Relaxed structures from a DFT study of C at the Σ5 (210)[001] symmetric tilt grain boundary in bcc Mo

They can include metastable forms and reference structures, such as a clean host or a free molecule. Learned potentials proposed many of the starting structures, and made any amorphous part.

A periodic cell (1 C and 145 Mo atoms), relaxed in r2SCAN with the first 21 atoms held:
146
Lattice="12.6031 0 0 0 7.0453 0 0 0 26.1918" pbc="T T T"
Mo 9.452 1.679 0
Mo 4.401 1.765 0.131
Mo 6.965 1.769 0.29
Mo 2.405 4.184 1.033
Mo 5.536 4.225 1.046
Mo 8.645 4.182 1.039
Mo 11.814 4.15 1.012
Mo 0.781 6.439 1.406
Mo 10.29 6.401 1.434
Mo 7.126 6.347 1.508
Mo 3.927 6.376 1.476
Mo 11.779 6.347 24.684
Mo 2.375 6.376 24.716
Mo 5.52 6.439 24.786
Mo 8.614 6.401 24.758
Mo 0.765 4.225 25.146
Mo 3.897 4.184 25.158
Mo 7.091 4.15 25.18
Mo 10.26 4.182 25.152
Mo 11.94 1.769 25.902
Mo 1.901 1.765 26.061
Mo 11.828 1.453 2.288
Mo 2.437 1.446 2.382
Mo 5.539 1.428 2.496
Mo 8.669 1.432 2.466
Mo 0.819 3.58 3.05
Mo 3.982 3.585 3.084
Mo 7.103 3.576 3.101
Mo 10.252 3.577 3.062
Mo 2.386 5.721 3.71
Mo 5.54 5.712 3.749
Mo 8.697 5.709 3.735
Mo 11.846 5.721 3.681
Mo 0.812 0.763 4.418
Mo 10.278 0.756 4.437
Mo 3.957 0.765 4.458
Mo 7.118 0.761 4.476
Mo 11.844 2.908 5.139
Mo 2.387 2.913 5.162
Mo 5.539 2.917 5.21
Mo 8.695 2.908 5.191
Mo 0.817 5.025 5.834
Mo 10.274 5.019 5.846
Mo 3.967 5.032 5.861
Mo 7.122 5.027 5.876
Mo 11.851 0.096 6.541
Mo 2.39 0.102 6.561
Mo 5.544 0.101 6.595
Mo 8.704 0.092 6.582
Mo 0.818 2.215 7.262
Mo 3.967 2.22 7.286
Mo 7.123 2.211 7.299
Mo 10.275 2.205 7.274
Mo 11.851 4.335 7.947
Mo 2.398 4.345 7.964
Mo 5.551 4.348 7.998
Mo 8.701 4.332 7.984
Mo 0.815 6.472 8.675
Mo 3.977 6.478 8.697
Mo 7.121 6.463 8.72
Mo 10.271 6.457 8.694
Mo 2.394 1.54 9.4
Mo 5.546 1.539 9.429
Mo 8.698 1.513 9.41
Mo 11.848 1.526 9.386
Mo 0.816 3.667 10.049
Mo 10.279 3.647 10.063
Mo 3.977 3.678 10.071
Mo 7.126 3.658 10.09
Mo 2.41 5.82 10.746
Mo 11.855 5.803 10.741
Mo 5.581 5.818 10.831
Mo 8.721 5.777 10.794
Mo 0.812 0.848 11.588
Mo 7.112 0.806 11.629
Mo 10.263 0.804 11.607
Mo 3.966 0.857 11.607
Mo 8.711 2.946 12.101
Mo 2.383 3.016 12.104
Mo 5.539 3.013 12.123
Mo 11.852 2.976 12.095
Mo 0.876 5.317 12.803
Mo 3.892 5.298 12.839
Mo 7.31 5.265 12.939
Mo 10.377 5.283 12.896
Mo 0.768 2.733 14.149
Mo 7.059 2.796 14.137
Mo 10.243 2.823 14.132
C 2.361 4.29 14.126
Mo 3.947 2.718 14.157
Mo 2.347 0.525 14.39
Mo 5.486 0.499 14.431
Mo 11.814 0.501 14.447
Mo 8.65 0.551 14.446
Mo 0.778 5.482 15.361
Mo 3.846 5.471 15.408
Mo 6.987 5.521 15.406
Mo 10.14 5.528 15.367
Mo 8.614 3.379 16.149
Mo 2.33 3.339 16.2
Mo 5.476 3.357 16.18
Mo 11.773 3.378 16.154
Mo 0.741 1.219 16.74
Mo 10.192 1.249 16.741
Mo 3.909 1.212 16.761
Mo 7.053 1.24 16.769
Mo 2.326 6.222 17.474
Mo 5.482 6.219 17.496
Mo 8.623 6.229 17.472
Mo 11.767 6.227 17.463
Mo 0.745 4.099 18.21
Mo 3.912 4.094 18.239
Mo 7.054 4.096 18.234
Mo 10.196 4.103 18.202
Mo 2.331 1.984 18.918
Mo 5.481 1.988 18.931
Mo 8.626 1.996 18.915
Mo 11.778 1.994 18.901
Mo 0.753 6.945 19.592
Mo 3.916 6.943 19.62
Mo 7.054 6.946 19.629
Mo 10.2 6.948 19.593
Mo 2.337 4.853 20.322
Mo 8.632 4.852 20.33
Mo 11.781 4.856 20.312
Mo 5.489 4.847 20.352
Mo 0.756 2.757 20.988
Mo 3.91 2.752 21.036
Mo 10.204 2.757 20.999
Mo 7.058 2.754 21.051
Mo 2.343 0.625 21.735
Mo 8.625 0.623 21.747
Mo 11.784 0.625 21.715
Mo 5.49 0.624 21.768
Mo 0.762 5.597 22.436
Mo 10.209 5.602 22.446
Mo 3.914 5.608 22.472
Mo 7.06 5.616 22.5
Mo 2.322 3.489 23.12
Mo 8.656 3.485 23.14
Mo 11.804 3.482 23.099
Mo 5.485 3.481 23.157
Mo 0.762 1.35 23.704
Mo 10.232 1.362 23.732
Mo 3.871 1.373 23.815
Mo 7.075 1.393 23.904

A periodic cell (1 C and 146 Mo atoms), relaxed in r2SCAN with the first 21 atoms held:
147
Lattice="12.6031 0 0 0 7.0453 0 0 0 26.1918" pbc="T T T"
Mo 9.452 1.679 0
Mo 4.401 1.765 0.131
Mo 6.965 1.769 0.29
Mo 2.405 4.184 1.033
Mo 5.536 4.225 1.046
Mo 8.645 4.182 1.039
Mo 11.814 4.15 1.012
Mo 0.781 6.439 1.406
Mo 10.29 6.401 1.434
Mo 7.126 6.347 1.508
Mo 3.927 6.376 1.476
Mo 11.779 6.347 24.684
Mo 2.375 6.376 24.716
Mo 5.52 6.439 24.786
Mo 8.614 6.401 24.758
Mo 0.765 4.225 25.146
Mo 3.897 4.184 25.158
Mo 7.091 4.15 25.18
Mo 10.26 4.182 25.152
Mo 11.94 1.769 25.902
Mo 1.901 1.765 26.061
Mo 11.822 1.428 2.275
Mo 2.427 1.415 2.37
Mo 8.664 1.401 2.446
Mo 5.53 1.395 2.479
Mo 0.815 3.539 3.035
Mo 10.246 3.537 3.039
Mo 3.973 3.545 3.069
Mo 7.095 3.537 3.081
Mo 2.376 5.678 3.705
Mo 5.524 5.667 3.731
Mo 8.687 5.666 3.707
Mo 11.841 5.681 3.662
Mo 0.804 0.71 4.41
Mo 3.942 0.711 4.447
Mo 10.272 0.706 4.415
Mo 7.104 0.708 4.451
Mo 11.836 2.849 5.114
Mo 2.374 2.851 5.15
Mo 5.521 2.855 5.182
Mo 8.683 2.851 5.151
Mo 0.806 4.955 5.821
Mo 3.944 4.961 5.845
Mo 7.101 4.964 5.839
Mo 10.264 4.958 5.811
Mo 8.687 0.023 6.531
Mo 11.844 0.023 6.507
Mo 2.371 0.019 6.558
Mo 5.512 0.024 6.554
Mo 0.804 2.131 7.248
Mo 7.096 2.133 7.249
Mo 10.265 2.133 7.23
Mo 3.94 2.134 7.27
Mo 8.682 4.24 7.908
Mo 11.835 4.245 7.913
Mo 2.374 4.236 7.962
Mo 5.522 4.245 7.95
Mo 7.089 6.387 8.643
Mo 10.264 6.386 8.623
Mo 0.807 6.375 8.656
Mo 3.94 6.375 8.676
Mo 11.848 1.425 9.342
Mo 2.372 1.397 9.416
Mo 5.502 1.424 9.373
Mo 8.678 1.435 9.352
Mo 0.784 3.543 10.043
Mo 7.106 3.536 10.026
Mo 10.244 3.541 10.007
Mo 3.951 3.545 10.06
Mo 8.678 5.669 10.581
Mo 5.57 5.68 10.693
Mo 11.791 5.687 10.658
Mo 2.368 5.647 10.818
Mo 7.061 0.748 11.588
Mo 10.274 0.77 11.562
Mo 3.913 0.64 11.67
Mo 0.824 0.659 11.65
Mo 2.362 2.913 12.077
Mo 5.534 2.91 12.065
Mo 8.681 2.938 12.069
Mo 11.807 2.91 12.052
C 8.682 6.802 12.48
Mo 7.38 5.202 12.933
Mo 10.075 5.251 12.873
Mo 12.546 5.354 13.119
Mo 4.91 5.345 13.174
Mo 2.415 5.275 13.402
Mo 0.814 2.849 14.141
Mo 3.914 2.838 14.147
Mo 7.039 2.813 14.147
Mo 10.274 2.844 14.131
Mo 8.66 0.547 14.435
Mo 2.351 0.691 14.599
Mo 5.519 0.657 14.597
Mo 11.786 0.651 14.571
Mo 10.294 5.585 15.433
Mo 7.013 5.592 15.463
Mo 0.798 5.644 15.563
Mo 3.926 5.643 15.587
Mo 8.651 3.487 16.134
Mo 2.359 3.505 16.189
Mo 5.479 3.491 16.179
Mo 11.831 3.498 16.156
Mo 0.776 1.376 16.819
Mo 3.933 1.374 16.84
Mo 7.076 1.354 16.814
Mo 10.232 1.357 16.788
Mo 8.653 6.335 17.498
Mo 11.797 6.337 17.534
Mo 2.355 6.34 17.563
Mo 5.512 6.331 17.562
Mo 10.223 4.194 18.229
Mo 0.778 4.197 18.265
Mo 3.936 4.193 18.291
Mo 7.083 4.192 18.256
Mo 8.648 2.092 18.928
Mo 11.796 2.094 18.926
Mo 2.357 2.091 18.954
Mo 5.51 2.091 18.956
Mo 0.77 7.034 19.647
Mo 10.213 7.029 19.624
Mo 3.942 7.032 19.674
Mo 7.08 7.03 19.664
Mo 11.794 4.929 20.343
Mo 2.356 4.93 20.367
Mo 5.511 4.921 20.382
Mo 8.648 4.925 20.352
Mo 0.77 2.825 21.022
Mo 10.217 2.822 21.019
Mo 3.93 2.819 21.068
Mo 7.076 2.82 21.07
Mo 11.794 0.684 21.734
Mo 2.359 0.683 21.761
Mo 5.507 0.685 21.787
Mo 8.64 0.683 21.761
Mo 0.773 5.646 22.465
Mo 10.219 5.649 22.466
Mo 3.931 5.654 22.502
Mo 7.075 5.662 22.521
Mo 2.331 3.524 23.134
Mo 8.665 3.525 23.143
Mo 11.811 3.519 23.108
Mo 5.495 3.519 23.166
Mo 0.769 1.38 23.717
Mo 10.238 1.39 23.741
Mo 3.876 1.399 23.829
Mo 7.087 1.417 23.913

A periodic cell (1 C and 146 Mo atoms), relaxed in r2SCAN with the first 21 atoms held:
147
Lattice="12.6031 0 0 0 7.0453 0 0 0 26.1918" pbc="T T T"
Mo 9.452 1.679 0
Mo 4.401 1.765 0.131
Mo 6.965 1.769 0.29
Mo 2.405 4.184 1.033
Mo 5.536 4.225 1.046
Mo 8.645 4.182 1.039
Mo 11.814 4.15 1.012
Mo 0.781 6.439 1.406
Mo 10.29 6.401 1.434
Mo 7.126 6.347 1.508
Mo 3.927 6.376 1.476
Mo 11.779 6.347 24.684
Mo 2.375 6.376 24.716
Mo 5.52 6.439 24.786
Mo 8.614 6.401 24.758
Mo 0.765 4.225 25.146
Mo 3.897 4.184 25.158
Mo 7.091 4.15 25.18
Mo 10.26 4.182 25.152
Mo 11.94 1.769 25.902
Mo 1.901 1.765 26.061
Mo 11.811 1.426 2.276
Mo 2.423 1.413 2.361
Mo 5.529 1.391 2.478
Mo 8.658 1.398 2.452
Mo 0.805 3.533 3.025
Mo 10.236 3.534 3.045
Mo 3.971 3.541 3.062
Mo 7.091 3.535 3.089
Mo 2.368 5.673 3.685
Mo 5.525 5.663 3.733
Mo 8.676 5.662 3.723
Mo 11.824 5.676 3.661
Mo 0.787 0.705 4.396
Mo 3.938 0.706 4.435
Mo 10.252 0.701 4.429
Mo 7.098 0.702 4.461
Mo 2.361 2.847 5.12
Mo 11.814 2.845 5.11
Mo 5.519 2.847 5.18
Mo 8.669 2.842 5.177
Mo 10.238 4.947 5.827
Mo 0.781 4.952 5.802
Mo 3.939 4.958 5.827
Mo 7.094 4.955 5.862
Mo 2.354 0.021 6.507
Mo 11.805 0.017 6.509
Mo 5.518 0.012 6.565
Mo 8.67 0.01 6.569
Mo 0.774 2.126 7.22
Mo 3.93 2.131 7.24
Mo 7.093 2.119 7.273
Mo 10.235 2.121 7.256
Mo 2.351 4.244 7.891
Mo 11.804 4.232 7.908
Mo 5.513 4.228 7.95
Mo 8.663 4.228 7.971
Mo 0.768 6.378 8.616
Mo 3.932 6.383 8.64
Mo 7.081 6.36 8.705
Mo 10.22 6.366 8.659
Mo 2.332 1.439 9.325
Mo 5.508 1.4 9.38
Mo 8.662 1.391 9.414
Mo 11.8 1.412 9.36
Mo 10.246 3.527 10.043
Mo 0.778 3.555 9.997
Mo 3.895 3.558 10.004
Mo 7.077 3.517 10.063
Mo 2.344 5.709 10.601
Mo 11.821 5.683 10.638
Mo 5.465 5.606 10.713
Mo 8.69 5.641 10.805
Mo 3.885 0.781 11.524
Mo 0.754 0.746 11.583
Mo 10.184 0.664 11.643
Mo 7.04 0.593 11.718
Mo 5.451 2.898 12.027
Mo 2.335 2.945 12.052
Mo 8.693 2.885 12.075
Mo 11.84 2.883 12.053
C 5.258 6.722 12.583
Mo 0.885 5.332 12.804
Mo 3.437 5.456 13
Mo 10.999 5.356 13.085
Mo 5.971 5.006 13.448
Mo 8.534 5.251 13.374
Mo 0.776 2.928 14.113
Mo 3.961 2.884 14.117
Mo 10.221 2.861 14.141
Mo 7.138 2.736 14.153
Mo 2.315 0.634 14.542
Mo 11.856 0.632 14.512
Mo 5.465 0.653 14.498
Mo 8.71 0.666 14.614
Mo 0.792 5.624 15.373
Mo 3.979 5.606 15.531
Mo 7.132 5.647 15.62
Mo 10.24 5.636 15.551
Mo 2.378 3.51 16.141
Mo 11.81 3.51 16.146
Mo 5.539 3.478 16.18
Mo 8.666 3.494 16.198
Mo 0.796 1.372 16.762
Mo 3.939 1.369 16.8
Mo 10.248 1.379 16.822
Mo 7.091 1.37 16.853
Mo 2.365 6.344 17.52
Mo 11.832 6.349 17.522
Mo 5.509 6.336 17.557
Mo 8.678 6.34 17.577
Mo 0.796 4.209 18.215
Mo 3.945 4.196 18.263
Mo 7.091 4.194 18.306
Mo 10.248 4.203 18.268
Mo 2.366 2.104 18.92
Mo 11.818 2.101 18.923
Mo 5.51 2.089 18.958
Mo 8.663 2.094 18.963
Mo 0.792 7.04 19.614
Mo 10.238 7.036 19.649
Mo 3.936 7.035 19.652
Mo 7.081 7.033 19.693
Mo 2.364 4.934 20.348
Mo 11.816 4.934 20.341
Mo 5.51 4.925 20.382
Mo 8.661 4.926 20.382
Mo 0.784 2.83 21.001
Mo 10.234 2.823 21.036
Mo 3.93 2.823 21.053
Mo 7.078 2.821 21.09
Mo 2.363 0.691 21.744
Mo 11.811 0.688 21.734
Mo 5.506 0.686 21.791
Mo 8.646 0.683 21.777
Mo 10.231 5.649 22.476
Mo 0.783 5.65 22.453
Mo 3.931 5.657 22.492
Mo 7.077 5.661 22.535
Mo 2.334 3.531 23.123
Mo 11.82 3.522 23.107
Mo 5.494 3.521 23.167
Mo 8.668 3.52 23.157
Mo 0.774 1.382 23.713
Mo 10.245 1.39 23.745
Mo 3.875 1.403 23.823
Mo 7.083 1.417 23.92

A periodic cell (1 C and 146 Mo atoms), relaxed in r2SCAN with the first 21 atoms held:
147
Lattice="12.6031 0 0 0 7.0453 0 0 0 26.1918" pbc="T T T"
Mo 9.452 1.679 0
Mo 4.401 1.765 0.131
Mo 6.965 1.769 0.29
Mo 2.405 4.184 1.033
Mo 5.536 4.225 1.046
Mo 8.645 4.182 1.039
Mo 11.814 4.15 1.012
Mo 0.781 6.439 1.406
Mo 10.29 6.401 1.434
Mo 7.126 6.347 1.508
Mo 3.927 6.376 1.476
Mo 11.779 6.347 24.684
Mo 2.375 6.376 24.716
Mo 5.52 6.439 24.786
Mo 8.614 6.401 24.758
Mo 0.765 4.225 25.146
Mo 3.897 4.184 25.158
Mo 7.091 4.15 25.18
Mo 10.26 4.182 25.152
Mo 11.94 1.769 25.902
Mo 1.901 1.765 26.061
Mo 11.823 1.409 2.278
Mo 2.425 1.394 2.366
Mo 8.664 1.383 2.45
Mo 5.533 1.371 2.476
Mo 0.811 3.511 3.026
Mo 10.244 3.512 3.039
Mo 3.974 3.507 3.053
Mo 7.095 3.51 3.081
Mo 2.372 5.644 3.695
Mo 5.528 5.634 3.733
Mo 8.684 5.638 3.718
Mo 11.833 5.651 3.667
Mo 0.792 0.674 4.4
Mo 3.942 0.667 4.436
Mo 10.266 0.671 4.424
Mo 7.11 0.672 4.452
Mo 2.368 2.803 5.138
Mo 11.828 2.809 5.113
Mo 5.524 2.807 5.182
Mo 8.681 2.812 5.162
Mo 0.797 4.904 5.813
Mo 3.944 4.881 5.795
Mo 7.103 4.912 5.848
Mo 10.256 4.913 5.824
Mo 2.349 7.018 6.523
Mo 8.681 7.024 6.548
Mo 11.832 7.025 6.516
Mo 5.539 7.021 6.55
Mo 0.789 2.073 7.245
Mo 10.255 2.082 7.247
Mo 3.942 2.06 7.265
Mo 7.105 2.076 7.269
Mo 2.35 4.141 7.945
Mo 8.678 4.189 7.934
Mo 11.826 4.186 7.911
Mo 5.54 4.145 7.967
Mo 3.941 6.189 8.454
Mo 0.801 6.32 8.641
Mo 10.249 6.331 8.643
Mo 7.088 6.325 8.663
Mo 8.657 1.372 9.386
Mo 11.838 1.37 9.371
Mo 2.408 1.322 9.466
Mo 5.477 1.325 9.485
Mo 0.766 3.49 10.029
Mo 7.118 3.497 10.049
Mo 10.245 3.504 10.016
Mo 3.938 3.517 10.056
C 3.942 7.042 10.308
Mo 8.669 5.648 10.643
Mo 11.83 5.644 10.628
Mo 2.359 5.652 10.764
Mo 5.525 5.655 10.777
Mo 10.247 0.695 11.595
Mo 0.825 0.69 11.688
Mo 7.053 0.682 11.703
Mo 8.688 2.851 12.068
Mo 11.797 2.857 12.065
Mo 2.32 2.955 12.083
Mo 5.556 2.959 12.094
Mo 3.936 0.704 12.18
Mo 10.255 5.284 12.801
Mo 0.171 5.383 13.04
Mo 7.735 5.356 13.06
Mo 2.662 5.353 13.358
Mo 5.241 5.362 13.375
Mo 10.232 2.924 14.121
Mo 0.813 2.929 14.152
Mo 3.937 2.948 14.176
Mo 7.054 2.919 14.165
Mo 8.686 0.668 14.545
Mo 11.774 0.668 14.531
Mo 2.325 0.791 14.626
Mo 5.532 0.792 14.642
Mo 10.226 5.661 15.371
Mo 0.805 5.703 15.519
Mo 7.058 5.701 15.536
Mo 3.934 5.737 15.625
Mo 11.812 3.565 16.142
Mo 2.369 3.583 16.198
Mo 5.491 3.58 16.211
Mo 8.643 3.559 16.157
Mo 0.767 1.439 16.818
Mo 7.085 1.433 16.844
Mo 10.225 1.414 16.775
Mo 3.929 1.458 16.856
Mo 8.659 6.391 17.535
Mo 11.793 6.395 17.519
Mo 2.343 6.405 17.569
Mo 5.513 6.401 17.586
Mo 10.225 4.252 18.224
Mo 0.771 4.258 18.252
Mo 3.932 4.259 18.309
Mo 7.083 4.256 18.283
Mo 8.65 2.145 18.94
Mo 11.795 2.147 18.921
Mo 2.349 2.146 18.957
Mo 5.508 2.145 18.976
Mo 0.768 0.035 19.64
Mo 10.217 0.03 19.625
Mo 3.933 0.038 19.683
Mo 7.082 0.034 19.685
Mo 11.795 4.971 20.341
Mo 2.35 4.973 20.37
Mo 5.508 4.966 20.395
Mo 8.652 4.966 20.367
Mo 0.767 2.862 21.016
Mo 10.219 2.86 21.021
Mo 3.925 2.859 21.073
Mo 7.076 2.858 21.081
Mo 11.794 0.718 21.732
Mo 2.355 0.717 21.762
Mo 5.504 0.717 21.799
Mo 8.642 0.717 21.767
Mo 0.771 5.674 22.464
Mo 3.928 5.681 22.509
Mo 7.075 5.688 22.532
Mo 10.22 5.676 22.47
Mo 2.328 3.547 23.132
Mo 8.665 3.546 23.145
Mo 11.81 3.543 23.106
Mo 5.495 3.541 23.169
Mo 0.766 1.399 23.715
Mo 10.239 1.407 23.742
Mo 3.871 1.416 23.829
Mo 7.085 1.433 23.918

A periodic cell (1 C and 146 Mo atoms), relaxed in r2SCAN with the first 21 atoms held:
147
Lattice="12.6031 0 0 0 7.0453 0 0 0 26.1918" pbc="T T T"
Mo 9.452 1.679 0
Mo 4.401 1.765 0.131
Mo 6.965 1.769 0.29
Mo 2.405 4.184 1.033
Mo 5.536 4.225 1.046
Mo 8.645 4.182 1.039
Mo 11.814 4.15 1.012
Mo 0.781 6.439 1.406
Mo 10.29 6.401 1.434
Mo 7.126 6.347 1.508
Mo 3.927 6.376 1.476
Mo 11.779 6.347 24.684
Mo 2.375 6.376 24.716
Mo 5.52 6.439 24.786
Mo 8.614 6.401 24.758
Mo 0.765 4.225 25.146
Mo 3.897 4.184 25.158
Mo 7.091 4.15 25.18
Mo 10.26 4.182 25.152
Mo 11.94 1.769 25.902
Mo 1.901 1.765 26.061
Mo 11.816 1.409 2.277
Mo 2.427 1.397 2.365
Mo 8.664 1.384 2.448
Mo 5.531 1.378 2.478
Mo 0.811 3.5 3.016
Mo 10.243 3.512 3.039
Mo 3.973 3.519 3.063
Mo 7.095 3.513 3.082
Mo 2.375 5.647 3.695
Mo 5.527 5.641 3.733
Mo 8.684 5.641 3.717
Mo 11.832 5.65 3.663
Mo 0.799 0.668 4.401
Mo 3.947 0.676 4.436
Mo 10.262 0.67 4.417
Mo 7.106 0.676 4.457
Mo 2.372 2.808 5.138
Mo 11.828 2.805 5.115
Mo 5.524 2.818 5.18
Mo 8.679 2.813 5.161
Mo 0.798 4.877 5.772
Mo 3.944 4.913 5.836
Mo 10.257 4.905 5.82
Mo 7.102 4.921 5.85
Mo 2.384 7.021 6.524
Mo 8.686 7.025 6.548
Mo 11.814 7.019 6.504
Mo 5.517 7.028 6.558
Mo 0.795 2.061 7.247
Mo 3.947 2.079 7.262
Mo 7.101 2.085 7.264
Mo 10.25 2.074 7.251
Mo 2.385 4.145 7.947
Mo 11.809 4.141 7.934
Mo 5.521 4.192 7.944
Mo 8.679 4.189 7.931
Mo 0.794 6.191 8.438
Mo 10.26 6.323 8.646
Mo 3.934 6.327 8.658
Mo 7.096 6.337 8.658
Mo 5.501 1.375 9.395
Mo 8.688 1.374 9.386
Mo 2.324 1.324 9.47
Mo 11.866 1.324 9.454
Mo 0.787 3.518 10.042
Mo 3.963 3.499 10.044
Mo 7.095 3.509 10.027
Mo 10.221 3.494 10.033
C 0.793 7.044 10.295
Mo 8.68 5.648 10.633
Mo 5.515 5.65 10.65
Mo 2.369 5.655 10.775
Mo 11.815 5.656 10.754
Mo 7.087 0.698 11.607
Mo 3.899 0.686 11.7
Mo 10.28 0.698 11.693
Mo 5.537 2.862 12.07
Mo 8.647 2.86 12.071
Mo 2.4 2.966 12.087
Mo 11.771 2.953 12.08
Mo 0.795 0.709 12.17
Mo 7.13 5.285 12.813
Mo 9.658 5.388 13.031
Mo 4.617 5.38 13.072
Mo 12.146 5.358 13.341
Mo 2.122 5.363 13.379
Mo 7.079 2.926 14.128
Mo 3.904 2.924 14.159
Mo 10.265 2.934 14.153
Mo 0.79 2.951 14.171
Mo 8.627 0.667 14.539
Mo 5.538 0.677 14.55
Mo 2.382 0.793 14.629
Mo 11.773 0.791 14.621
Mo 7.077 5.663 15.381
Mo 3.916 5.702 15.54
Mo 10.258 5.702 15.516
Mo 0.784 5.738 15.616
Mo 2.344 3.583 16.201
Mo 5.495 3.559 16.162
Mo 8.661 3.562 16.153
Mo 11.821 3.584 16.193
Mo 3.942 1.435 16.837
Mo 7.079 1.413 16.791
Mo 10.218 1.437 16.822
Mo 0.777 1.461 16.84
Mo 5.516 6.391 17.543
Mo 8.642 6.393 17.533
Mo 2.365 6.405 17.571
Mo 11.792 6.407 17.562
Mo 7.079 4.25 18.246
Mo 0.779 4.26 18.29
Mo 3.94 4.257 18.275
Mo 10.22 4.26 18.258
Mo 5.508 2.145 18.947
Mo 8.643 2.147 18.936
Mo 11.794 2.147 18.949
Mo 2.362 2.147 18.959
Mo 10.208 0.035 19.649
Mo 0.778 0.04 19.657
Mo 3.945 0.034 19.669
Mo 7.075 0.032 19.657
Mo 2.361 4.973 20.371
Mo 5.51 4.965 20.377
Mo 8.642 4.967 20.366
Mo 11.795 4.975 20.358
Mo 0.773 2.864 21.031
Mo 10.214 2.861 21.032
Mo 3.932 2.859 21.06
Mo 7.072 2.858 21.067
Mo 11.795 0.716 21.747
Mo 2.361 0.718 21.763
Mo 5.506 0.72 21.784
Mo 8.634 0.718 21.766
Mo 0.776 5.673 22.473
Mo 3.932 5.683 22.502
Mo 7.071 5.689 22.52
Mo 10.216 5.676 22.479
Mo 2.333 3.548 23.133
Mo 8.661 3.546 23.144
Mo 11.811 3.542 23.113
Mo 5.495 3.545 23.158
Mo 0.769 1.398 23.72
Mo 10.237 1.409 23.744
Mo 3.876 1.419 23.825
Mo 7.084 1.432 23.915

A periodic cell (1 C and 146 Mo atoms), relaxed in r2SCAN with the first 21 atoms held:
147
Lattice="12.6031 0 0 0 7.0453 0 0 0 26.1918" pbc="T T T"
Mo 9.452 1.679 0
Mo 4.401 1.765 0.131
Mo 6.965 1.769 0.29
Mo 2.405 4.184 1.033
Mo 5.536 4.225 1.046
Mo 8.645 4.182 1.039
Mo 11.814 4.15 1.012
Mo 0.781 6.439 1.406
Mo 10.29 6.401 1.434
Mo 7.126 6.347 1.508
Mo 3.927 6.376 1.476
Mo 11.779 6.347 24.684
Mo 2.375 6.376 24.716
Mo 5.52 6.439 24.786
Mo 8.614 6.401 24.758
Mo 0.765 4.225 25.146
Mo 3.897 4.184 25.158
Mo 7.091 4.15 25.18
Mo 10.26 4.182 25.152
Mo 11.94 1.769 25.902
Mo 1.901 1.765 26.061
Mo 11.82 1.41 2.277
Mo 2.423 1.399 2.366
Mo 8.662 1.381 2.448
Mo 5.531 1.376 2.478
Mo 0.811 3.512 3.026
Mo 10.243 3.502 3.029
Mo 3.974 3.52 3.063
Mo 7.095 3.51 3.082
Mo 5.527 5.64 3.734
Mo 8.683 5.636 3.716
Mo 2.376 5.65 3.696
Mo 11.836 5.651 3.664
Mo 0.804 0.675 4.401
Mo 3.944 0.677 4.442
Mo 10.268 0.665 4.418
Mo 7.102 0.672 4.452
Mo 2.372 2.813 5.134
Mo 11.832 2.805 5.114
Mo 5.524 2.818 5.179
Mo 8.681 2.805 5.167
Mo 0.799 4.907 5.812
Mo 3.948 4.921 5.84
Mo 7.105 4.912 5.848
Mo 10.26 4.877 5.78
Mo 2.365 7.027 6.532
Mo 8.667 7.019 6.54
Mo 11.846 7.02 6.505
Mo 5.524 7.028 6.559
Mo 0.801 2.076 7.244
Mo 3.944 2.086 7.258
Mo 7.096 2.076 7.269
Mo 10.256 2.061 7.255
Mo 11.845 4.143 7.933
Mo 2.37 4.19 7.92
Mo 5.525 4.192 7.944
Mo 8.663 4.144 7.959
Mo 10.253 6.191 8.444
Mo 0.787 6.324 8.639
Mo 3.946 6.336 8.652
Mo 7.109 6.326 8.665
Mo 2.352 1.373 9.377
Mo 5.537 1.376 9.396
Mo 8.72 1.322 9.475
Mo 11.784 1.327 9.459
Mo 0.817 3.496 10.029
Mo 3.938 3.509 10.023
Mo 7.074 3.496 10.047
Mo 10.251 3.518 10.047
C 10.25 0.001 10.3
Mo 5.524 5.647 10.646
Mo 2.359 5.651 10.631
Mo 8.678 5.651 10.779
Mo 11.834 5.659 10.752
Mo 3.955 0.697 11.604
Mo 0.758 0.697 11.683
Mo 7.137 0.687 11.711
Mo 2.383 2.85 12.066
Mo 5.494 2.873 12.073
Mo 8.632 2.966 12.091
Mo 11.865 2.955 12.081
Mo 10.237 0.707 12.175
Mo 3.896 5.288 12.809
Mo 1.365 5.363 13.027
Mo 6.406 5.411 13.075
Mo 11.473 5.356 13.335
Mo 8.895 5.369 13.387
Mo 3.935 2.929 14.124
Mo 0.752 2.926 14.155
Mo 7.111 2.937 14.157
Mo 10.227 2.951 14.174
Mo 2.382 0.664 14.533
Mo 5.468 0.683 14.55
Mo 8.619 0.799 14.633
Mo 11.833 0.789 14.625
Mo 3.933 5.664 15.379
Mo 0.748 5.702 15.509
Mo 7.092 5.706 15.547
Mo 10.225 5.74 15.619
Mo 2.343 3.564 16.148
Mo 5.51 3.563 16.161
Mo 8.66 3.586 16.207
Mo 11.785 3.584 16.193
Mo 0.783 1.438 16.819
Mo 3.926 1.415 16.785
Mo 7.064 1.439 16.841
Mo 10.222 1.461 16.847
Mo 2.361 6.394 17.523
Mo 5.49 6.395 17.544
Mo 8.637 6.406 17.579
Mo 11.811 6.407 17.563
Mo 0.781 4.261 18.25
Mo 3.928 4.253 18.236
Mo 7.068 4.259 18.286
Mo 10.222 4.261 18.297
Mo 2.355 2.148 18.928
Mo 5.494 2.148 18.946
Mo 8.637 2.148 18.967
Mo 11.802 2.148 18.95
Mo 0.785 0.037 19.64
Mo 3.929 0.032 19.641
Mo 7.06 0.038 19.685
Mo 10.215 0.039 19.667
Mo 2.358 4.972 20.353
Mo 5.495 4.967 20.377
Mo 8.64 4.971 20.384
Mo 11.803 4.975 20.359
Mo 0.777 2.864 21.015
Mo 3.923 2.859 21.046
Mo 10.216 2.862 21.048
Mo 7.064 2.86 21.082
Mo 2.358 0.72 21.748
Mo 11.798 0.717 21.746
Mo 5.495 0.721 21.784
Mo 8.631 0.717 21.782
Mo 0.778 5.675 22.464
Mo 3.925 5.685 22.49
Mo 7.064 5.689 22.531
Mo 10.219 5.675 22.488
Mo 11.814 3.541 23.114
Mo 2.332 3.552 23.124
Mo 5.49 3.546 23.157
Mo 8.66 3.544 23.154
Mo 0.771 1.399 23.715
Mo 10.239 1.407 23.748
Mo 3.873 1.418 23.822
Mo 7.078 1.434 23.918
